Relaxed structures from a DFT study of SiH2Br adsorbed on W(110)

They can include metastable forms and reference structures, such as a clean host or a free molecule. Learned potentials proposed many of the starting structures, and made any amorphous part.

A slab (BrH2SiW64), relaxed in rev-vdW-DF2 with the first 32 atoms held:
68
Lattice="10.9878 0 0 -3.6626 10.3594 0 0 0 25" pbc="T T F"
W 0 0 6
W 2.747 0 6
W 5.494 0 6
W 8.241 0 6
W -0.916 2.59 6
W 1.831 2.59 6
W 4.578 2.59 6
W 7.325 2.59 6
W -1.831 5.18 6
W 0.916 5.18 6
W 3.663 5.18 6
W 6.41 5.18 6
W -2.747 7.769 6
W 0 7.769 6
W 2.747 7.769 6
W 5.494 7.769 6
W 0.916 1.295 8.243
W 3.663 1.295 8.243
W 6.41 1.295 8.243
W 9.156 1.295 8.243
W 0 3.885 8.243
W 2.747 3.885 8.243
W 5.494 3.885 8.243
W 8.241 3.885 8.243
W -0.916 6.475 8.243
W 1.831 6.475 8.243
W 4.578 6.475 8.243
W 7.325 6.475 8.243
W -1.831 9.064 8.243
W 0.916 9.064 8.243
W 3.663 9.064 8.243
W 6.41 9.064 8.243
W -0.002 0.004 10.488
W 5.487 0.012 10.482
W 8.239 0.003 10.495
W -0.91 2.587 10.487
W 1.846 2.582 10.5
W 4.592 2.599 10.487
W 7.347 2.607 10.461
W -1.828 5.184 10.495
W 0.92 5.172 10.486
W 3.66 5.183 10.488
W 6.405 5.184 10.494
W -0.007 7.747 10.465
W 2.739 7.777 10.496
W 5.487 7.775 10.495
W 8.232 7.771 10.493
W -0.91 10.348 10.493
W 8.232 3.872 12.644
W -0.923 6.465 12.641
W -1.856 9.058 12.639
W 0.905 1.293 12.67
W 3.611 1.333 12.746
W 6.447 1.325 12.66
W 9.168 1.287 12.665
W -0.001 3.877 12.655
W 2.739 3.902 12.669
W 5.485 3.898 12.655
W 1.841 6.45 12.658
W 4.571 6.492 12.663
W 7.319 6.469 12.664
W 0.903 9.018 12.687
W 3.673 9.072 12.688
W 6.396 9.065 12.663
Si 5.16 0.311 14.532
H 0.817 9.103 14.529
H 3.603 1.162 14.576
Br 5.448 0.33 16.748

A slab (BrH2SiW64), relaxed in rev-vdW-DF2 with the first 32 atoms held:
68
Lattice="10.9878 0 0 -3.6626 10.3594 0 0 0 25" pbc="T T F"
W 0 0 6
W 2.747 0 6
W 5.494 0 6
W 8.241 0 6
W -0.916 2.59 6
W 1.831 2.59 6
W 4.578 2.59 6
W 7.325 2.59 6
W -1.831 5.18 6
W 0.916 5.18 6
W 3.663 5.18 6
W 6.41 5.18 6
W -2.747 7.769 6
W 0 7.769 6
W 2.747 7.769 6
W 5.494 7.769 6
W 0.916 1.295 8.243
W 3.663 1.295 8.243
W 6.41 1.295 8.243
W 9.156 1.295 8.243
W 0 3.885 8.243
W 2.747 3.885 8.243
W 5.494 3.885 8.243
W 8.241 3.885 8.243
W -0.916 6.475 8.243
W 1.831 6.475 8.243
W 4.578 6.475 8.243
W 7.325 6.475 8.243
W -1.831 9.064 8.243
W 0.916 9.064 8.243
W 3.663 9.064 8.243
W 6.41 9.064 8.243
W 0.01 0.004 10.492
W 2.758 0.013 10.47
W -0.917 2.591 10.483
W 1.828 2.596 10.493
W 4.578 2.59 10.496
W 7.33 2.586 10.492
W 0.911 5.183 10.486
W 3.656 5.181 10.493
W 6.401 5.165 10.47
W 9.149 5.184 10.497
W -0.007 7.775 10.497
W 2.745 7.77 10.483
W 5.494 7.759 10.492
W 8.231 7.776 10.475
W 1.836 10.356 10.492
W 4.587 10.353 10.494
W 0.906 1.304 12.647
W 3.666 1.299 12.648
W 5.491 3.88 12.649
W 4.566 6.481 12.647
W 6.412 1.293 12.659
W 9.158 1.297 12.665
W -0.007 3.886 12.658
W 2.745 3.886 12.656
W 8.247 3.87 12.659
W 7.327 6.45 12.71
W -0.881 6.45 12.652
W 1.828 6.48 12.658
W -1.807 9.071 12.71
W 0.932 9.064 12.659
W 3.661 9.063 12.665
W 6.375 9.089 12.708
H 7.662 6.367 14.529
H -1.617 8.783 14.529
Si 7.788 8.089 14.583
Br 7.701 8.151 16.812

A slab (BrH2SiW64), relaxed in rev-vdW-DF2 with the first 32 atoms held:
68
Lattice="10.9878 0 0 -3.6626 10.3594 0 0 0 25" pbc="T T F"
W 0 0 6
W 2.747 0 6
W 5.494 0 6
W 8.241 0 6
W -0.916 2.59 6
W 1.831 2.59 6
W 4.578 2.59 6
W 7.325 2.59 6
W -1.831 5.18 6
W 0.916 5.18 6
W 3.663 5.18 6
W 6.41 5.18 6
W -2.747 7.769 6
W 0 7.769 6
W 2.747 7.769 6
W 5.494 7.769 6
W 0.916 1.295 8.243
W 3.663 1.295 8.243
W 6.41 1.295 8.243
W 9.156 1.295 8.243
W 0 3.885 8.243
W 2.747 3.885 8.243
W 5.494 3.885 8.243
W 8.241 3.885 8.243
W -0.916 6.475 8.243
W 1.831 6.475 8.243
W 4.578 6.475 8.243
W 7.325 6.475 8.243
W -1.831 9.064 8.243
W 0.916 9.064 8.243
W 3.663 9.064 8.243
W 6.41 9.064 8.243
W 2.742 0.004 10.492
W 5.494 0 10.496
W 1.823 2.596 10.494
W 4.573 2.593 10.492
W 7.314 2.577 10.47
W 10.061 2.586 10.492
W -1.822 5.173 10.476
W 0.916 5.191 10.492
W 3.664 5.179 10.483
W 6.416 5.175 10.497
W -2.74 7.765 10.497
W 0.008 7.784 10.47
W 2.753 7.769 10.493
W 5.498 7.766 10.486
W -3.661 10.358 10.483
W 4.581 10.354 10.493
W 6.406 1.291 12.649
W 9.167 1.286 12.647
W 1.843 6.468 12.647
W 0.918 9.069 12.649
W 0.915 1.293 12.665
W 3.66 1.296 12.659
W 0.035 3.86 12.708
W 2.749 3.886 12.665
W 5.478 3.885 12.659
W 8.217 3.88 12.709
W -0.919 6.499 12.709
W 4.58 6.469 12.658
W 7.289 6.5 12.652
W -1.837 9.079 12.659
W 3.664 9.064 12.657
W 6.415 9.064 12.658
H 8.026 4.199 14.525
H -1.284 6.572 14.525
Si -1.365 4.85 14.586
Br -1.274 4.785 16.816
